Relaxed point defects in Li2MgGeSe4 (Pmn21)

Each is one defect in a periodic cell, named by the atoms that it adds and removes. Nearby atoms may have rearranged, and its site needn't be the most stable one. Unless it was free, the lattice is the bulk crystal's, which may come from another functional.

Mg in place of one Se atom (Ge6Li12Mg7Se23, charge +2), loosely relaxed in r2SCAN+rVV10:
48
Lattice="0 7.1642 -6.6373 8.0374 0 -6.6373 -8.0374 -7.1642 -6.6373" pbc="T T T"
Se -0.146 -0.748 -17.224
Ge 0.025 1.556 -16.578
Mg 0.185 -0.911 -14.483
Se 0.112 -5.853 -14.161
Se -3.864 1.065 -14.207
Se 0.1 1.574 -14.241
Se 4.055 1.168 -14.068
Se 6.04 4.727 -14.051
Se -1.861 -2.236 -13.671
Li -1.978 -4.801 -13.329
Ge -3.92 -1.086 -13.286
Li -1.984 2.496 -13.239
Li 2.141 2.453 -13.113
Se 4.222 -1.329 -11.064
Se 1.898 -4.581 -10.897
Se -3.993 -1.082 -10.882
Se 4.014 5.648 -10.915
Se -1.791 2.364 -10.774
Se -1.945 -4.5 -10.731
Se 1.856 2.046 -10.692
Se 6.226 2.406 -10.624
Mg -1.532 -1.72 -10.394
Li -6.157 -2.25 -10.293
Mg -3.991 -6.283 -10.187
Li 2.223 -2.279 -9.968
Ge -0.099 0.777 -9.967
Mg 4.092 1.005 -9.963
Mg -3.984 1.381 -9.991
Li 1.951 4.514 -9.909
Li 6.024 4.746 -9.724
Li -3.859 -3.398 -9.103
Se -1.971 -2.219 -7.674
Se -5.711 -2.336 -7.609
Se 0.014 1.322 -7.604
Se 2.194 -2.381 -7.474
Se 4.117 0.94 -7.345
Se 2.264 4.8 -7.317
Li -5.872 -4.78 -6.761
Ge -3.874 -1.046 -6.755
Li 2.097 2.275 -6.657
Mg 0.058 6.087 -6.669
Ge 4.128 -1.298 -6.639
Mg 0.182 -0.965 -6.601
Li -1.946 2.351 -6.529
Se 2.009 2.399 -4.076
Se 0.142 -0.997 -4.033
Li -1.81 -2.414 -3.323
Ge 0.087 1.209 -3.246

Mg in place of one Se atom (Ge6Li12Mg7Se23, charge +4), relaxed in r2SCAN+rVV10:
48
Lattice="0 7.1642 -6.6373 8.0374 0 -6.6373 -8.0374 -7.1642 -6.6373" pbc="T T T"
Se 0.091 -1.084 -17.22
Ge -0.076 1.206 -16.585
Mg 0.35 -1.324 -14.594
Se 0.02 1.193 -14.146
Se 5.849 4.664 -14.059
Se 0.094 -5.971 -14.046
Se -3.958 0.988 -14.046
Se 3.89 1.125 -13.91
Se -1.986 -2.297 -13.819
Ge -4.137 -1.263 -13.351
Li -1.969 -4.865 -13.276
Li 1.923 2.543 -13.239
Mg -1.844 0.153 -12.575
Se 3.894 -1.416 -10.974
Se -3.751 -1.068 -10.989
Se 4.03 5.629 -10.863
Se -1.88 2.226 -10.834
Se -2.021 -4.942 -10.715
Se 1.775 -4.732 -10.686
Se 1.923 2.101 -10.719
Se 6.129 2.307 -10.499
Li -5.746 -2.442 -10.201
Mg -4.114 -6.312 -10.037
Li -2.238 -2.658 -9.853
Li 1.903 -2.382 -9.89
Li 1.962 4.683 -9.943
Mg 4.135 0.856 -9.811
Mg -4.179 1.206 -9.799
Li 6.071 4.706 -9.831
Ge 0.023 1.818 -9.553
Se -5.53 -2.581 -7.658
Se -1.886 -1.917 -7.52
Se 2.017 -2.258 -7.409
Se 4.064 0.933 -7.275
Se -0.042 1.693 -7.299
Se 2.087 4.645 -7.347
Li -1.974 -4.33 -7.06
Ge -3.956 -1.127 -6.663
Li -5.949 -4.821 -6.558
Ge 4.012 -1.296 -6.572
Mg -0.106 5.955 -6.636
Mg 0.15 -0.806 -6.445
Li 2.218 2.295 -6.445
Li -2.247 2.414 -6.333
Se 1.87 2.269 -3.994
Se -0.022 -1.07 -3.931
Li -2.086 -2.318 -3.319
Ge -0.004 1.133 -3.117

Mg in place of one Se atom (Ge6Li12Mg7Se23, charge -2), relaxed in r2SCAN+rVV10:
48
Lattice="0 7.1642 -6.6373 8.0374 0 -6.6373 -8.0374 -7.1642 -6.6373" pbc="T T T"
Se 0.053 -1.023 -17.444
Ge -0.111 1.151 -16.492
Li 3.792 3.709 -15.611
Se -0.033 -5.854 -14.267
Se -2.097 -2.36 -14.085
Se -0.119 1.012 -14.134
Se 3.839 1.161 -14.136
Se 5.868 4.847 -14.113
Se -4.031 1.095 -14.032
Li -2.056 -4.768 -13.337
Ge -3.997 -1.161 -13.337
Li 1.819 2.375 -13.28
Mg 0.17 -1.321 -12.933
Se -3.975 -1.336 -10.971
Se 3.98 5.856 -10.881
Se -2.02 -4.959 -10.824
Se 1.656 2.412 -10.78
Se -2.288 2.695 -10.804
Se 3.514 -1.25 -10.692
Se 5.943 2.391 -10.696
Se 1.751 -4.708 -10.633
Li -1.773 -2.42 -10.646
Mg -4.084 1.032 -10.055
Li 1.862 4.774 -10.068
Mg -4.158 -6.093 -9.954
Mg 0.986 -2.003 -10.019
Ge -0.356 1.097 -10.007
Mg 3.716 1.151 -9.957
Li 6.091 4.842 -9.972
Li -6.041 -2.34 -9.917
Se -1.18 -2.446 -8.258
Se -5.814 -2.442 -7.476
Se -0.109 1.615 -7.527
Se 2.128 4.847 -7.523
Se 2.058 -2.2 -7.395
Se 3.964 1.138 -7.368
Li -1.922 -4.493 -6.786
Mg -0.1 -0.77 -6.777
Mg 0 6.093 -6.741
Li -6.038 -4.742 -6.584
Ge -3.82 -1.245 -6.587
Ge 4.009 -1.092 -6.611
Li -2.227 2.392 -6.609
Li 1.965 2.462 -6.629
Se -0.114 -0.937 -4.18
Se 1.797 2.421 -4.115
Li -2.197 -2.064 -3.442
Ge -0.129 1.27 -3.359

Mg in place of one Se atom (Ge6Li12Mg7Se23, charge +3, atomic moments summing to 0.6 μB), relaxed in r2SCAN+rVV10:
48
Lattice="0 7.1642 -6.6373 8.0374 0 -6.6373 -8.0374 -7.1642 -6.6373" pbc="T T T"
Se 0.083 -1.054 -17.211
Ge -0.062 1.242 -16.569
Mg 0.335 -1.277 -14.576
Se 0.079 -5.972 -14.055
Se -3.955 0.974 -14.051
Se 0.004 1.233 -14.136
Se 5.837 4.648 -14.05
Se 3.891 1.109 -13.97
Se -1.987 -2.287 -13.811
Li -1.991 -4.864 -13.293
Ge -4.153 -1.272 -13.345
Li 1.969 2.51 -13.167
Mg -1.871 0.175 -12.508
Se 3.937 -1.378 -10.96
Se -3.786 -1.096 -10.976
Se -1.854 2.23 -10.855
Se 4.003 5.657 -10.864
Se -2.007 -4.92 -10.732
Se 1.796 -4.707 -10.68
Se 1.964 2.27 -10.675
Se 6.138 2.351 -10.523
Li -5.773 -2.435 -10.166
Mg -4.101 -6.288 -10.039
Li 1.924 -2.336 -9.878
Mg 4.069 0.953 -9.886
Mg -4.098 1.242 -9.865
Li 1.915 4.703 -9.909
Li -2.235 -2.656 -9.812
Li 6.05 4.742 -9.833
Ge 0.092 1.235 -9.72
Se -5.568 -2.569 -7.618
Se -1.892 -1.947 -7.484
Se 1.992 -2.266 -7.386
Se -0.032 1.675 -7.417
Se 4.058 0.925 -7.314
Se 2.075 4.62 -7.328
Li -1.951 -4.295 -6.8
Ge -3.956 -1.12 -6.659
Mg -0.116 5.944 -6.651
Li -5.952 -4.84 -6.557
Ge 3.998 -1.297 -6.585
Mg 0.139 -0.713 -6.468
Li 2.165 2.237 -6.467
Li -2.197 2.35 -6.385
Se 1.881 2.288 -3.994
Se -0.03 -1.035 -3.949
Li -2.041 -2.39 -3.331
Ge -0.011 1.156 -3.135

Mg in place of one Se atom (Ge6Li12Mg7Se23, charge +1, atomic moments summing to 0.6 μB), relaxed in r2SCAN+rVV10:
48
Lattice="0 7.1642 -6.6373 8.0374 0 -6.6373 -8.0374 -7.1642 -6.6373" pbc="T T T"
Se -0.129 -0.746 -17.248
Ge 0.036 1.558 -16.609
Mg 0.194 -0.898 -14.501
Se -3.876 1.251 -14.254
Se 0.107 1.592 -14.267
Se 0.113 -5.884 -14.169
Se 4.075 1.174 -14.06
Se 6.011 4.736 -14.036
Se -1.739 -2.273 -13.719
Li -1.946 -4.764 -13.363
Ge -3.915 -1.072 -13.342
Li -1.979 2.511 -13.251
Li 2.145 2.443 -13.125
Se 4.222 -1.321 -11.048
Se 1.943 -4.612 -10.898
Se 4.007 5.692 -10.885
Se -1.912 -4.485 -10.769
Se -3.975 -1.161 -10.81
Se -1.804 2.337 -10.772
Se 1.847 2.041 -10.698
Se 6.207 2.406 -10.623
Mg -1.539 -1.747 -10.377
Li -6.141 -2.264 -10.284
Mg -3.997 -6.223 -10.15
Li 2.243 -2.313 -9.959
Ge -0.106 0.76 -9.968
Mg 4.085 1.01 -9.955
Mg -3.977 1.278 -9.996
Li 1.932 4.513 -9.87
Li 6.043 4.76 -9.698
Li -3.86 -3.422 -9.039
Se -5.727 -2.3 -7.58
Se -1.932 -2.214 -7.648
Se 0.005 1.305 -7.606
Se 2.183 -2.371 -7.455
Se 4.119 0.959 -7.34
Se 2.158 4.74 -7.333
Li -5.896 -4.731 -6.779
Ge -3.864 -1.048 -6.753
Li 2.074 2.293 -6.696
Mg 0.064 6.052 -6.687
Ge 4.114 -1.276 -6.611
Mg 0.17 -0.968 -6.585
Li -1.935 2.358 -6.525
Se 1.963 2.392 -4.117
Se 0.114 -1.01 -4.03
Li -1.83 -2.442 -3.304
Ge 0.075 1.202 -3.248

Mg in place of one Se atom (Ge6Li12Mg7Se23, charge -1, atomic moments summing to 0.3 μB), relaxed in r2SCAN+rVV10:
48
Lattice="0 7.1642 -6.6373 8.0374 0 -6.6373 -8.0374 -7.1642 -6.6373" pbc="T T T"
Se 0.046 -1.021 -17.413
Ge -0.106 1.157 -16.507
Li 3.824 3.706 -15.58
Se -0.037 -5.869 -14.268
Se -0.113 1.117 -14.149
Se 3.858 1.121 -14.128
Se 5.872 4.843 -14.112
Se -2.083 -2.349 -13.998
Se -4.028 1.102 -14.031
Li -2.061 -4.8 -13.341
Ge -4.02 -1.141 -13.324
Li 1.879 2.379 -13.27
Mg 0.164 -1.235 -13.124
Se -4.02 -1.326 -10.969
Se 3.989 5.85 -10.862
Se -2.017 -4.986 -10.831
Se 1.673 2.436 -10.789
Se -2.222 2.645 -10.803
Li -1.854 -2.458 -10.675
Se 3.434 -1.241 -10.683
Se 5.94 2.402 -10.695
Se 1.754 -4.691 -10.63
Ge -0.295 1.087 -10.063
Li 1.835 4.812 -10.09
Mg -4.18 -6.098 -9.958
Mg -4.065 1.028 -10.049
Li -6.062 -2.361 -9.9
Mg 1.03 -2.105 -9.859
Mg 3.719 1.161 -9.94
Li 6.092 4.835 -9.917
Se -1.149 -2.41 -8.336
Se -0.116 1.613 -7.62
Se 2.142 4.845 -7.532
Se -5.834 -2.439 -7.444
Se 2.095 -2.224 -7.329
Se 3.951 1.118 -7.349
Li -1.943 -4.437 -6.81
Mg -0.083 -0.757 -6.801
Mg 0.011 6.084 -6.727
Li -6.049 -4.765 -6.588
Ge -3.835 -1.25 -6.554
Ge 4.039 -1.097 -6.58
Li -2.214 2.378 -6.611
Li 1.948 2.457 -6.65
Se -0.149 -0.927 -4.208
Se 1.777 2.416 -4.13
Li -2.223 -2.057 -3.46
Ge -0.143 1.268 -3.358

Ge in place of one Se atom (Ge7Li12Mg6Se23, charge -2), loosely relaxed in r2SCAN+rVV10:
48
Lattice="0 7.1642 -6.6373 8.0374 0 -6.6373 -8.0374 -7.1642 -6.6373" pbc="T T T"
Se -0.16 -1.123 -17.111
Ge -0.083 1.204 -16.501
Se -3.72 0.767 -14.165
Se 2.217 -2.285 -14.087
Se 0.068 1.266 -14.11
Se 6.122 4.999 -14.106
Se -2.131 -2.595 -13.955
Mg -0.023 -1.152 -13.336
Li -1.957 2.387 -13.272
Li 2.122 2.391 -13.311
Se 0.486 -5.483 -13.182
Ge -4.013 -1.351 -13.228
Li -1.928 -4.909 -12.947
Ge 1.527 -4.603 -11.029
Se 4.082 -1.196 -10.993
Se 3.945 5.708 -11.005
Se -4.079 -1.344 -10.882
Se 6.046 2.36 -10.87
Se -0.043 -1.028 -10.751
Se -2.041 2.387 -10.765
Se 1.859 2.387 -10.791
Se -2.19 -4.91 -10.487
Li 2.01 -2.196 -10.184
Mg -4.276 1.136 -10.243
Mg -4.275 -6.267 -10.054
Li -6.131 -2.473 -9.979
Li -1.998 -2.452 -10.036
Ge -0.083 1.229 -10.029
Mg 4.009 1.167 -10.005
Li 1.841 4.774 -9.994
Li 5.926 4.632 -9.885
Se 2.25 -2.394 -7.667
Se 0.025 1.302 -7.661
Se -3.969 1.097 -7.605
Se -2.088 -2.354 -7.504
Se 4.098 1.048 -7.384
Se 2.032 4.825 -7.396
Li -5.327 -4.659 -6.888
Mg 0.09 -1.105 -6.813
Ge 4.087 -1.217 -6.715
Ge -3.932 -1.078 -6.721
Li -1.999 2.479 -6.73
Li 2.024 2.359 -6.534
Mg 0.112 6.319 -6.365
Se -0.001 -1.09 -4.307
Se 1.747 2.281 -4.014
Li -1.914 -2.343 -3.427
Ge -0.21 1.048 -3.033

Ge in place of one Se atom (Ge7Li12Mg6Se23, charge -1, atomic moments summing to 0.5 μB), relaxed in r2SCAN+rVV10:
48
Lattice="0 7.1642 -6.6373 8.0374 0 -6.6373 -8.0374 -7.1642 -6.6373" pbc="T T T"
Se -0.233 -1.078 -17.078
Ge -0.129 1.242 -16.476
Se -3.786 0.806 -14.159
Se 4.067 1.111 -14.166
Se 0.019 1.398 -14.105
Se 6.114 4.963 -14.101
Se 2.136 -2.244 -14.004
Se -2.144 -2.551 -13.936
Mg -0.088 -1.022 -13.379
Li 2.114 2.42 -13.286
Se 0.558 -5.54 -13.175
Ge -4.049 -1.324 -13.242
Li -2.062 2.411 -13.246
Li -1.883 -4.902 -12.993
Ge 1.703 -4.929 -11.11
Se 4.073 -1.213 -10.952
Se 3.929 5.652 -11.016
Se -4.138 -1.315 -10.883
Se -0.093 -0.985 -10.773
Se 6.103 2.349 -10.834
Se 1.913 2.372 -10.76
Se -1.893 2.437 -10.737
Se -2.144 -4.811 -10.53
Li 1.982 -2.242 -10.231
Mg -4.13 -6.323 -10.104
Mg -3.983 1.096 -10.12
Li -2.062 -2.36 -9.998
Ge 0.008 1.232 -9.971
Mg 4.061 1.151 -9.959
Li -6.193 -2.379 -9.935
Li 1.825 4.763 -9.938
Li 5.897 4.615 -9.85
Li -5.671 -4.712 -7.949
Se 2.235 -2.405 -7.684
Se 0.055 1.275 -7.619
Se -2.142 -2.357 -7.483
Se 4.107 1.033 -7.336
Se 2.01 4.787 -7.349
Mg 0.071 -1.148 -6.811
Ge 4.081 -1.247 -6.721
Ge -3.967 -1.088 -6.675
Li -1.973 2.464 -6.697
Li 2.054 2.345 -6.427
Mg 0.076 6.268 -6.344
Se 0.03 -1.075 -4.306
Se 1.829 2.285 -3.85
Li -1.887 -2.288 -3.399
Ge -0.208 1.002 -2.996

Ge in place of one Li atom (Ge7Li11Mg6Se24, charge +3), relaxed in r2SCAN+rVV10:
48
Lattice="0 7.1642 -6.6373 8.0374 0 -6.6373 -8.0374 -7.1642 -6.6373" pbc="T T T"
Se 0.004 -1.038 -17.37
Ge -0.117 1.153 -16.649
Se 0.051 1.356 -14.326
Se -0.029 -5.735 -14.184
Se -2.2 -2.145 -14.152
Se 2.104 -2.552 -13.992
Se 3.857 0.829 -14.047
Se -4.107 1.116 -14.025
Se 5.91 4.703 -14.042
Li -2.153 -4.551 -13.265
Mg -0.096 -0.965 -13.251
Ge -4.144 -1.243 -13.199
Li -1.959 2.413 -13.234
Li 2.05 2.415 -13.184
Se -4.03 -1.374 -10.874
Se 4.087 -1.418 -10.86
Se 4.011 5.838 -10.926
Se 1.942 -4.853 -10.849
Se -1.921 -4.731 -10.761
Se 0.041 -0.984 -10.724
Se -1.842 2.384 -10.741
Se 1.956 2.38 -10.689
Se 6.115 2.388 -10.712
Mg -4.053 -6.094 -10.169
Li -1.902 -2.319 -9.958
Li 1.978 -2.318 -9.966
Mg -3.806 0.973 -9.955
Mg 4.025 0.996 -9.977
Li 2 4.797 -9.965
Li 6.038 4.814 -10.033
Li -6.088 -2.375 -9.942
Ge 0.056 1.23 -9.916
Se -0.016 1.339 -7.568
Se 2.131 -2.392 -7.458
Se -2.028 -2.407 -7.443
Se 4.144 0.968 -7.409
Se 2.035 4.841 -7.431
Mg 0.077 -1.036 -6.663
Li 2.102 2.341 -6.749
Mg -0.103 6.054 -6.654
Ge -6.051 -4.849 -6.63
Ge 4.034 -1.254 -6.646
Li -2.147 2.266 -6.648
Ge -3.859 -1.309 -6.535
Se 1.91 2.453 -4.156
Se 0.038 -0.974 -4.05
Ge 0.026 1.265 -3.47
Li -1.883 -2.394 -3.262

Ge in place of one Mg atom (Ge7Li12Mg5Se24, charge +2), relaxed in r2SCAN+rVV10:
48
Lattice="0 7.1642 -6.6373 8.0374 0 -6.6373 -8.0374 -7.1642 -6.6373" pbc="T T T"
Se -0.003 -0.984 -17.355
Ge -0.012 1.234 -16.574
Se -0.034 -5.899 -14.305
Se -0.001 1.266 -14.218
Se -2.144 -2.423 -14.104
Se 4 1.035 -14.055
Se 5.783 4.805 -14.102
Se -4.023 0.994 -13.993
Mg 0.029 -1.147 -13.441
Ge -4.023 -1.242 -13.277
Li -2.036 -4.796 -13.242
Li -2.01 2.302 -13.209
Li 1.979 2.335 -13.218
Se -4.003 -1.384 -10.922
Se 4.071 -1.318 -10.878
Se 3.984 5.852 -10.881
Se 0.034 -1.093 -10.824
Se 6.122 2.419 -10.807
Se -1.921 -4.777 -10.71
Se 1.896 -4.774 -10.719
Se -1.895 2.321 -10.651
Se 1.896 2.331 -10.674
Ge 0.008 1.088 -10.055
Li -1.924 -2.371 -10
Li 1.978 -2.372 -9.992
Li -6.067 -2.325 -9.976
Mg -4.073 0.988 -10.027
Mg 4.069 1.064 -9.963
Li 1.971 4.758 -9.959
Li 6.074 4.83 -9.97
Mg -4.01 -6.091 -9.925
Se 0.001 1.164 -7.567
Se 2.062 4.814 -7.453
Se -5.757 -2.435 -7.449
Se -1.933 -2.28 -7.366
Se 1.932 -2.284 -7.368
Se 3.986 1.059 -7.384
Li -2.087 2.377 -6.666
Li -6.021 -4.862 -6.613
Ge -4.014 -1.131 -6.576
Ge 3.987 -1.113 -6.566
Ge -0.004 -1.021 -6.641
Li 2.044 2.424 -6.62
Mg -0.059 6.082 -6.647
Se 0.02 -0.968 -4.233
Se 1.929 2.418 -4.115
Li -1.937 -2.399 -3.353
Ge 0.003 1.343 -3.368

Mg in place of one Li atom (Ge12Li23Mg13Se48, charge +1), relaxed in r2SCAN+rVV10:
96
Lattice="8.0374 7.1642 -6.6373 -8.0374 7.1642 -6.6373 0 14.3283 6.6373" pbc="T T T"
Se 0.016 13.327 -10.726
Li -1.959 11.975 -9.961
Ge -0.031 15.539 -9.953
Li 1.972 11.96 -9.942
Se 0.01 8.484 -7.602
Se 0.012 15.655 -7.608
Se 0.004 22.815 -7.595
Se -3.963 8.178 -7.442
Se 4.014 8.158 -7.417
Se 2.121 11.945 -7.421
Se -2.103 11.95 -7.432
Se -4.023 15.32 -7.417
Se 4.021 15.337 -7.391
Se -2.11 19.109 -7.424
Se 2.119 19.106 -7.424
Mg -5.994 9.524 -6.663
Mg 0.022 13.272 -6.666
Mg 0.004 20.434 -6.679
Mg -0.027 27.533 -6.663
Li -1.998 9.547 -6.62
Li 2.055 9.525 -6.637
Li 5.936 9.547 -6.627
Ge -3.97 13.123 -6.61
Ge 4.014 13.112 -6.621
Li -2.051 16.69 -6.64
Li 2.057 16.696 -6.619
Se -4.024 5.852 -4.259
Se 4.033 5.851 -4.275
Se -4.008 13.003 -4.268
Se 4.021 13.009 -4.268
Se -4.014 20.164 -4.275
Se 4.019 20.171 -4.273
Se -0.006 6.177 -4.096
Se -6.104 9.552 -4.085
Se -1.889 9.565 -4.103
Se 1.909 9.559 -4.109
Se 6.139 9.564 -4.109
Se 0.006 13.338 -4.091
Se -6.128 16.713 -4.104
Se -1.902 16.71 -4.112
Se 1.907 16.715 -4.097
Se 6.137 16.709 -4.108
Se 0.007 20.501 -4.093
Se -1.892 23.891 -4.113
Se 1.909 23.883 -4.116
Li 1.967 4.833 -3.356
Mg 4.013 8.232 -3.372
Mg -3.992 22.549 -3.433
Mg 4.006 22.546 -3.366
Li -1.96 4.812 -3.32
Mg -3.949 8.22 -3.317
Ge 0.014 8.395 -3.316
Li -6.069 12.002 -3.303
Li -1.948 11.981 -3.307
Li 1.967 11.978 -3.314
Li 6.074 11.987 -3.308
Mg -4.013 15.398 -3.349
Mg 4.022 15.393 -3.348
Ge 0.002 15.558 -3.31
Li -6.066 19.134 -3.331
Li -1.956 19.134 -3.331
Li 1.968 19.137 -3.315
Li 6.067 19.128 -3.328
Ge 0.008 22.72 -3.324
Se -0.065 1.285 -0.952
Se 0.01 8.492 -0.959
Se -0.002 15.654 -0.95
Se -2.124 4.787 -0.796
Se 2.107 4.817 -0.808
Se -2.119 11.944 -0.786
Se 2.117 11.943 -0.787
Se -4.017 15.327 -0.77
Se 4.017 15.325 -0.76
Se -5.919 19.121 -0.796
Se -2.128 19.133 -0.793
Se 2.116 19.1 -0.781
Se 5.908 19.094 -0.8
Mg -0.001 13.265 -0.058
Mg -0.056 6.135 -0.02
Li -2.043 9.53 0.005
Li 2.055 9.53 0.007
Ge -4.018 13.107 0.008
Ge 4.021 13.1 0.001
Li -5.983 16.685 -0.007
Li -2.056 16.695 -0.009
Li 2.052 16.682 0.01
Li 5.988 16.677 -0.004
Ge -4.025 20.253 0.031
Ge 4.015 20.268 0.002
Mg 0.014 20.438 -0.043
Se 0.001 6.168 2.547
Se -0.001 13.329 2.541
Se -1.903 16.716 2.532
Se 1.908 16.726 2.561
Ge 0.003 8.393 3.324
Ge -0.002 15.549 3.276

Li in place of one Mg atom (Ge12Li25Mg11Se48, charge -1), relaxed in r2SCAN+rVV10:
96
Lattice="8.0374 7.1642 -6.6373 -8.0374 7.1642 -6.6373 0 14.3283 6.6373" pbc="T T T"
Se 0.001 13.325 -10.722
Li -1.965 11.957 -9.95
Li 1.969 11.96 -9.949
Ge 0.001 15.547 -9.943
Se -0.003 8.497 -7.579
Se 0.002 15.634 -7.583
Se -0.002 22.765 -7.577
Se -4.025 8.154 -7.417
Se 4.025 8.157 -7.414
Se -2.12 11.935 -7.416
Se 2.123 11.934 -7.416
Se -4.014 15.322 -7.399
Se 4.014 15.325 -7.399
Se -2.12 19.097 -7.405
Se 2.125 19.099 -7.401
Mg 0.002 13.253 -6.672
Li 0.001 20.412 -6.675
Mg 0.001 27.565 -6.674
Li -5.988 9.51 -6.629
Li -2.059 9.51 -6.631
Li 2.054 9.509 -6.632
Li 5.988 9.515 -6.63
Ge -4.021 13.103 -6.619
Ge 4.024 13.104 -6.621
Li -2.051 16.702 -6.629
Li 2.052 16.705 -6.63
Se -4.017 5.85 -4.262
Se 4.021 5.852 -4.261
Se -4.021 13 -4.262
Se 4.028 13.001 -4.265
Se -4.034 20.154 -4.271
Se 4.036 20.161 -4.269
Se 0.002 6.157 -4.11
Se -6.135 9.549 -4.098
Se -1.904 9.543 -4.098
Se 1.904 9.544 -4.099
Se 6.14 9.55 -4.1
Se 0.003 13.323 -4.092
Se -6.132 16.701 -4.107
Se -1.908 16.698 -4.092
Se 1.908 16.7 -4.093
Se 6.135 16.7 -4.113
Se 0.002 20.493 -4.109
Se -1.9 23.869 -4.089
Se 1.9 23.872 -4.086
Mg -4.001 22.532 -3.377
Mg 4.001 22.538 -3.373
Li -1.962 4.804 -3.317
Li 1.968 4.804 -3.314
Mg -4.022 8.23 -3.344
Mg 4.026 8.232 -3.345
Ge 0 8.374 -3.316
Li -6.077 11.978 -3.271
Li -1.963 11.968 -3.3
Li 1.971 11.969 -3.302
Li 6.088 11.98 -3.268
Mg -4.032 15.387 -3.328
Mg 4.035 15.388 -3.331
Ge 0 15.547 -3.306
Li -6.068 19.114 -3.302
Li -1.951 19.149 -3.333
Li 6.071 19.114 -3.305
Li 1.956 19.15 -3.332
Ge 0 22.662 -3.314
Se -0.002 8.463 -0.961
Se -0.001 1.298 -0.942
Se -0.004 15.645 -0.945
Se -2.113 4.774 -0.787
Se 2.116 4.77 -0.783
Se -2.087 11.942 -0.776
Se 2.081 11.935 -0.776
Se -4.004 15.308 -0.754
Se 3.997 15.304 -0.756
Se -5.915 19.081 -0.763
Se -2.119 19.103 -0.785
Se 2.121 19.103 -0.784
Se 5.916 19.083 -0.766
Mg 0 20.44 -0.07
Mg 0.001 6.095 -0.013
Li -2.049 9.524 0.003
Li 2.045 9.517 0.006
Ge -4.037 13.064 -0.004
Ge 4.034 13.059 -0.007
Mg -0.001 13.263 -0.025
Li -6.01 16.628 0.007
Li 6 16.629 0.003
Li -2.057 16.679 0.01
Li 2.051 16.677 0.01
Ge -4.019 20.263 0.012
Ge 4.022 20.265 0.013
Se 0.004 6.168 2.543
Se -1.903 16.705 2.546
Se 1.903 16.705 2.548
Se 0.001 13.321 2.565
Ge -0.001 15.541 3.333
Ge 0 8.387 3.38
